Relaxed surfaces of CaSrTi2O6 (Pmc21)

Miller indices refer to the conventional cell with roughly a = 7.7 Å, b = 5.4 Å, c = 5.5 Å. A slab's termination, or an adsorbate's site, needn't be the most stable one. Unless it was free, the lattice is the bulk crystal's, which may come from another functional.

A (210) slab (8 Ca, 48 O, 8 Sr and 16 Ti atoms), relaxed in r2SCAN:
80
Lattice="5.4985 0 0 0 13.3916 0 0 0 28.294" pbc="T T F"
O 2.937 11.972 7.389
O 3 5.431 7.611
Sr 2.761 0.769 8.439
O 5.491 7.361 8.712
Ti 2.747 10.938 8.744
O 0.196 0.748 8.825
Ti 2.741 4.235 8.824
Ca 3.094 7.35 8.76
O 1.072 3.484 9.054
O 1.153 10.105 9.149
O 3.904 2.862 9.273
O 3.982 9.684 9.336
Ti 0.127 8.637 9.905
Ti 0.097 2.088 9.986
O 2.819 12.245 10.076
Sr 5.483 12.124 10.24
O 2.813 5.326 10.296
Ca 0.216 5.545 10.353
O 1.663 7.8 10.732
O 1.687 1.376 11.01
O 4.352 7.522 11.026
O 4.395 1.004 11.275
O 5.435 3.534 11.578
Ti 2.863 0.034 11.849
Sr 2.808 9.926 11.78
Ca 3.067 3.188 11.862
Ti 2.87 6.654 11.875
O 0.083 9.913 11.859
O 1.221 12.355 12.35
O 1.233 5.744 12.508
O 3.979 12.002 12.58
O 3.982 5.436 12.757
Ti 0.127 4.331 13.243
Ca 0.275 1.082 13.341
Sr 0.043 7.808 13.331
O 2.815 7.903 13.294
Ti 0.115 11.137 13.274
O 2.735 0.842 13.509
O 1.619 3.326 13.833
O 4.371 3.018 14.072
O 1.621 10.306 14.222
O 4.369 9.998 14.461
O 5.485 12.482 14.785
Ti 2.864 2.187 15.02
O 0.066 5.421 15
Sr 2.793 5.516 14.963
Ca 3.024 12.242 14.953
Ti 2.877 8.993 15.051
O 1.233 7.888 15.537
O 1.23 1.322 15.714
O 3.982 7.58 15.786
O 3.97 0.969 15.944
O 2.832 3.411 16.435
Ti 0.121 6.67 16.419
Ca 0.318 10.136 16.432
Ti 0.114 13.29 16.445
Sr 0.059 3.398 16.514
O 2.686 9.79 16.716
O 1.646 12.32 17.019
O 1.603 5.803 17.268
O 4.437 11.948 17.284
O 4.413 5.524 17.562
Ca 2.965 7.779 17.941
O 0.064 7.998 17.997
Sr 2.734 1.2 18.054
O 0.069 1.079 18.218
Ti 2.847 11.236 18.308
Ti 2.877 4.687 18.389
O 1.233 3.64 18.958
O 1.155 10.462 19.021
O 3.902 3.219 19.145
O 3.821 9.84 19.24
Ti 5.496 2.386 19.55
Ca 0.345 5.974 19.534
Ti 5.49 9.089 19.47
O 2.945 12.576 19.469
O 2.742 5.963 19.582
Sr 0.012 12.555 19.855
O 0.251 7.893 20.683
O 0.188 1.352 20.904

A (100) slab (4 Ca, 24 O, 4 Sr and 8 Ti atoms), relaxed in r2SCAN with the first 16 atoms held:
40
Lattice="5.474 0 0 0 5.4985 0 0 0 29.1817" pbc="T T F"
O 5.331 1.196 13.318
O 0.143 3.945 13.318
Ti 1.346 0.069 13.523
Ti 4.128 2.818 13.523
O 2.579 1.494 13.77
O 2.895 4.243 13.77
Ca 4.078 0.21 15.412
O 4.472 2.629 15.412
Ca 1.396 2.959 15.412
O 1.002 5.378 15.412
O 2.579 1.494 17.055
O 2.895 4.243 17.055
Ti 1.346 0.069 17.302
Ti 4.128 2.818 17.302
O 5.331 1.196 17.506
O 0.143 3.945 17.506
O 4.442 2.597 7.693
O 1.032 5.347 7.693
Ca 4.229 0.237 7.955
Ca 1.245 2.986 7.955
O 2.552 1.552 9.348
O 2.922 4.301 9.348
Ti 1.366 0.076 9.532
Ti 4.108 2.825 9.532
O 5.313 1.184 9.772
O 0.161 3.934 9.772
Sr 1.36 2.679 11.595
O 3.863 2.746 11.559
Sr 4.114 5.428 11.595
O 1.611 5.496 11.559
O 3.894 2.712 19.28
O 1.58 5.462 19.28
Sr 1.337 2.735 19.409
Sr 4.137 5.484 19.409
Ti 1.411 0.037 21.131
O 0.031 1.3 21.119
Ti 4.063 2.786 21.131
O 5.443 4.049 21.119
O 2.769 1.256 21.343
O 2.705 4.005 21.343

A (201) slab (8 Ca, 48 O, 8 Sr and 16 Ti atoms), relaxed in r2SCAN with the first 29 atoms held:
80
Lattice="5.474 0 0 0 13.4317 0 0 0 27.83" pbc="T T F"
Sr 1.361 4.487 11.578
O 3.858 4.533 11.61
Ti 1.346 7.975 11.621
Ti 1.346 1.215 11.685
Ca 1.396 11.426 11.734
O 5.331 2.255 12.164
O 2.579 9.283 12.237
O 5.331 8.781 12.436
O 2.579 2.24 12.705
O 1.002 13.407 13.123
Sr 4.113 6.738 13.156
O 1.616 6.784 13.188
Ti 4.128 10.226 13.2
Ca 4.078 0.245 13.312
Ti 4.128 3.466 13.263
O 0.143 4.506 13.743
O 2.895 11.534 13.816
O 0.143 11.031 14.014
O 2.895 4.491 14.283
O 4.472 2.226 14.701
Sr 1.361 8.989 14.735
Ti 1.346 5.717 14.842
O 3.858 9.035 14.767
Ti 1.346 12.477 14.779
Ca 1.396 2.496 14.891
O 5.331 6.757 15.322
O 2.579 0.353 15.394
O 5.331 13.282 15.593
O 2.579 6.741 15.862
O 1.244 2.498 7.289
O 1.746 9.108 7.49
Sr 1.31 0.303 8.271
O 3.765 0.289 8.641
Ti 1.317 3.631 8.582
Ca 1.36 7.148 8.566
O 4.502 7.142 8.581
Ti 1.33 10.263 8.699
O 5.395 11.451 8.732
O 2.522 5.011 8.91
O 5.221 4.372 9.136
O 2.711 11.161 9.54
Ti 4.134 5.922 9.765
Ti 4.132 12.519 9.894
O 1.597 2.421 10.013
O 0.922 9.06 10.029
Sr 4.093 2.325 10.072
Ca 4.072 9.152 10.241
O 0.223 0.075 10.543
O 2.845 7.121 10.673
O 0.161 6.574 10.88
O 2.919 0.047 11.193
O 4.507 11.138 11.592
Sr 4.151 11.209 16.245
Ti 4.087 1.333 16.286
Ca 4.081 4.661 16.306
Ti 4.131 7.98 16.294
O 0.967 4.556 16.367
O 1.651 11.32 16.399
O 2.869 2.615 16.938
O 0.072 9.037 16.907
O 0.065 2.127 17.215
O 2.873 8.91 17.403
Sr 1.315 0.044 17.801
Ca 1.351 6.895 17.81
O 4.496 6.699 17.888
O 3.822 0.031 17.963
Ti 1.313 3.418 18.119
Ti 1.434 10.022 18.167
O 2.477 4.922 18.636
O 0.073 11.327 18.671
O 5.277 4.222 19.094
O 2.786 10.935 19.227
O 1.687 2.154 19.308
Ti 4.048 5.622 19.295
O 1.001 8.724 19.296
Ti 4.102 12.239 19.337
Ca 4.186 8.778 19.444
Sr 4.128 2.045 19.607
O 3.895 6.826 20.518
O 4.387 13.32 20.638
